Relaxed surfaces of B5H9 (I4mm)

Miller indices refer to the conventional cell with roughly a = 7.1 Å, c = 5.3 Å. A slab's termination, or an adsorbate's site, needn't be the most stable one. Unless it was free, the lattice is the bulk crystal's, which may come from another functional.

A (110) slab (15 B and 27 H atoms), relaxed in r2SCAN:
42
Lattice="5.3419 0 0 2.6709 5.1321 0 0 0 26.8916" pbc="T T F"
H 4.475 1.725 6.59
H 1.804 3.407 6.59
H 3.44 0 6.968
B 4.338 0.894 7.42
B 7.009 4.238 7.42
B 0.117 0 8.314
H 1.3 0 8.315
H 3.441 1.348 8.313
H 6.112 3.784 8.313
B 4.337 0.893 9.207
B 7.008 4.239 9.207
H 3.439 0 9.66
H 4.472 1.724 10.038
H 1.801 3.409 10.038
H 1.8 1.724 11.722
H 4.471 3.408 11.722
H 0.767 0 12.099
B 1.664 0.893 12.553
B 4.335 4.239 12.553
B 2.786 0 13.446
H 3.969 0 13.446
H 0.767 1.347 13.446
H 3.438 3.785 13.446
B 1.664 0.893 14.339
B 4.335 4.239 14.339
H 0.767 0 14.793
H 1.8 1.724 15.17
H 4.471 3.408 15.17
H 4.472 1.724 16.854
H 1.801 3.409 16.854
H 3.439 0 17.231
B 4.337 0.893 17.685
B 7.008 4.239 17.685
B 0.117 0 18.577
H 1.3 0 18.577
H 3.441 1.348 18.579
H 6.112 3.784 18.579
B 4.338 0.894 19.471
B 7.009 4.238 19.471
H 3.44 0 19.924
H 4.475 1.725 20.302
H 1.804 3.407 20.302

A (100) slab (15 B and 27 H atoms), relaxed in r2SCAN:
42
Lattice="5.3419 0 0 0 7.2578 0 0 0 25.3133" pbc="T T F"
H 4.506 0 6.665
B 4.357 0 7.838
H 3.454 0.95 8.141
H 3.454 6.308 8.141
B 0.119 0 9.116
H 1.302 0 9.134
B 4.34 1.263 9.103
H 4.476 2.437 9.106
H 4.476 4.821 9.106
B 4.34 5.995 9.103
H 3.431 0.952 10.043
H 3.431 6.306 10.043
H 1.794 3.629 10.217
B 4.324 0 10.364
B 1.66 3.629 11.393
H 4.447 0 11.539
H 0.762 2.676 11.704
H 0.762 4.581 11.704
H 1.794 1.191 12.657
B 1.659 2.366 12.657
B 2.781 3.629 12.657
H 3.964 3.629 12.657
B 1.659 4.892 12.657
H 1.794 6.067 12.657
H 0.762 2.676 13.609
H 0.762 4.581 13.609
H 4.447 0 13.774
B 1.66 3.629 13.921
B 4.324 0 14.95
H 1.794 3.629 15.096
H 3.431 0.952 15.27
H 3.431 6.306 15.27
B 0.119 0 16.198
H 1.302 0 16.18
B 4.34 1.263 16.211
H 4.476 2.437 16.207
H 4.476 4.821 16.207
B 4.34 5.995 16.211
H 3.454 0.95 17.172
H 3.454 6.308 17.172
B 4.357 0 17.475
H 4.506 0 18.649

A (310) slab (25 B and 45 H atoms), relaxed in r2SCAN:
70
Lattice="5.3419 0 0 2.6709 11.4756 0 0 0 26.9858" pbc="T T F"
H 4.508 0.937 7.018
H 6.124 10.838 7.792
H 7.156 9.073 7.879
B 4.347 0.34 8.026
B 7.007 10.085 8.473
H 3.429 0.998 8.757
H 4.463 7.834 9.034
B 2.769 11.174 9.143
H 3.951 11.173 9.172
H 6.085 9.87 9.427
B 4.303 0.785 9.757
H 3.447 6.289 9.904
H 4.502 4.541 10.05
B 4.334 7.286 10.074
B 6.963 10.531 10.201
H 3.39 0.033 10.395
H 4.418 1.798 10.356
B 4.352 5.578 10.6
H 3.428 7.972 10.79
H 1.838 3.171 11.216
B 5.458 6.708 11.195
H 6.64 6.719 11.2
H 7.067 9.933 11.215
H 3.452 5.398 11.582
B 4.322 7.811 11.782
H 0.81 1.749 12.263
B 1.707 2.75 12.314
B 4.338 6.105 12.306
H 4.437 8.853 12.332
H 3.428 7.081 12.472
H 1.838 0.019 12.616
H 6.152 3.525 12.947
B 1.708 1.117 13.038
H 4.472 5.556 13.345
B 2.83 2.295 13.493
H 4.013 2.295 13.493
H 7.143 10.51 13.641
B 1.708 3.473 13.948
H 0.81 1.065 14.039
H 1.838 4.571 14.37
H 6.099 8.985 14.514
B 1.707 1.841 14.671
H 0.81 2.841 14.722
H 1.766 7.213 14.654
B 7.009 9.961 14.68
B 6.993 8.254 15.204
H 6.123 10.668 15.404
H 1.838 1.419 15.769
H 4.397 6.133 15.771
H 3.97 9.347 15.786
B 2.787 9.358 15.791
H 6.099 8.094 16.196
B 7.022 10.488 16.386
H 4.418 2.792 16.63
H 3.39 4.557 16.59
B 4.292 5.535 16.785
H 4.502 0.049 16.936
B 7.005 8.78 16.912
H 6.118 9.777 17.082
B 4.303 3.805 17.229
H 3.414 6.196 17.559
H 1.28 4.893 17.814
B 5.44 4.892 17.843
H 7.134 8.232 17.952
H 3.429 3.592 18.229
B 4.336 5.981 18.513
B 4.347 4.251 18.959
H 4.485 6.993 19.107
H 3.454 5.228 19.194
H 4.508 3.653 19.968

A (332) slab (40 B and 72 H atoms), relaxed in r2SCAN with the first 48 atoms held:
112
Lattice="9.5154 0 0 0 10.2641 0 0 0 26.4071" pbc="T T F"
H 3.643 5.132 10.912
H 6.172 5.132 10.892
H 2.57 3.408 11.152
H 8.928 3.408 11.174
H 2.57 6.856 11.152
H 8.928 6.856 11.174
B 4.919 0 11.695
H 7.346 0 11.74
B 6.345 0.893 11.842
B 3.133 4.239 11.778
B 3.133 6.025 11.778
B 6.345 9.371 11.842
H 4.37 3.785 12.046
H 4.37 6.479 12.046
H 3.923 0 12.332
H 1.394 0 12.352
H 0.321 1.724 12.592
H 6.679 1.724 12.614
H 0.321 8.54 12.592
H 6.679 8.54 12.614
B 2.67 5.132 13.135
B 0.883 0.893 13.219
H 5.097 5.132 13.181
B 0.883 9.371 13.219
B 4.096 4.239 13.282
B 4.096 6.025 13.282
H 2.121 1.347 13.487
H 2.121 8.917 13.487
H 1.674 5.132 13.773
H 8.66 5.132 13.793
H 7.587 3.408 14.033
H 7.587 6.856 14.033
H 4.43 3.408 14.055
H 4.43 6.856 14.055
B 0.421 0 14.576
H 2.847 0 14.621
B 1.847 0.893 14.723
B 8.15 4.239 14.659
B 8.15 6.025 14.659
B 1.847 9.371 14.723
H 9.387 3.785 14.927
H 9.387 6.479 14.927
H 6.411 0 15.233
H 8.94 0 15.213
H 2.18 1.724 15.495
H 5.338 1.724 15.473
H 2.18 8.54 15.495
H 5.338 8.54 15.473
H 0.653 1.726 6.58
H 0.653 8.538 6.58
H 1.734 0 6.778
B 0.927 0.895 7.377
B 0.927 9.369 7.377
H 8.142 5.132 8.03
H 1.96 1.343 8.107
H 1.96 8.921 8.107
H 7.07 3.406 8.266
H 7.07 6.858 8.266
B 9.483 0 8.441
H 8.315 0 8.627
B 7.632 4.236 8.896
B 7.632 6.028 8.896
B 1.22 0.892 9.141
B 1.22 9.373 9.141
H 8.866 3.783 9.166
H 8.866 6.481 9.166
H 2.18 0 9.447
H 5.892 0 9.472
H 4.812 1.723 9.709
H 4.812 8.541 9.709
H 1.226 1.724 9.978
H 1.226 8.54 9.978
B 5.38 0.895 10.337
H 0.079 5.132 10.309
B 7.166 5.132 10.25
B 5.38 9.369 10.337
B 8.592 4.24 10.405
B 8.592 6.024 10.405
H 6.615 1.349 10.599
H 6.615 8.915 10.599
B 7.68 5.132 16.012
B 5.893 0.892 16.103
H 0.593 5.132 16.078
B 5.893 9.372 16.103
B 9.107 4.239 16.17
B 9.107 6.025 16.17
H 7.12 1.343 16.397
H 7.12 8.921 16.397
H 6.681 5.132 16.644
H 3.175 3.413 16.713
H 4.28 5.132 16.695
H 3.175 6.851 16.713
H 9.439 3.404 16.938
H 9.439 6.861 16.938
B 5.388 0 17.446
B 3.607 4.239 17.442
B 3.607 6.025 17.442
H 7.815 0 17.555
B 6.812 0.893 17.633
B 6.812 9.371 17.633
H 4.765 3.782 17.942
H 4.765 6.482 17.942
H 4.371 0 18.048
H 7.129 1.729 18.407
H 7.129 8.535 18.407
B 2.885 5.132 18.68
B 4.255 4.238 19.105
H 1.783 5.132 19.108
B 4.255 6.026 19.105
H 5.258 5.132 19.192
H 4.436 3.406 19.926
H 4.436 6.858 19.926
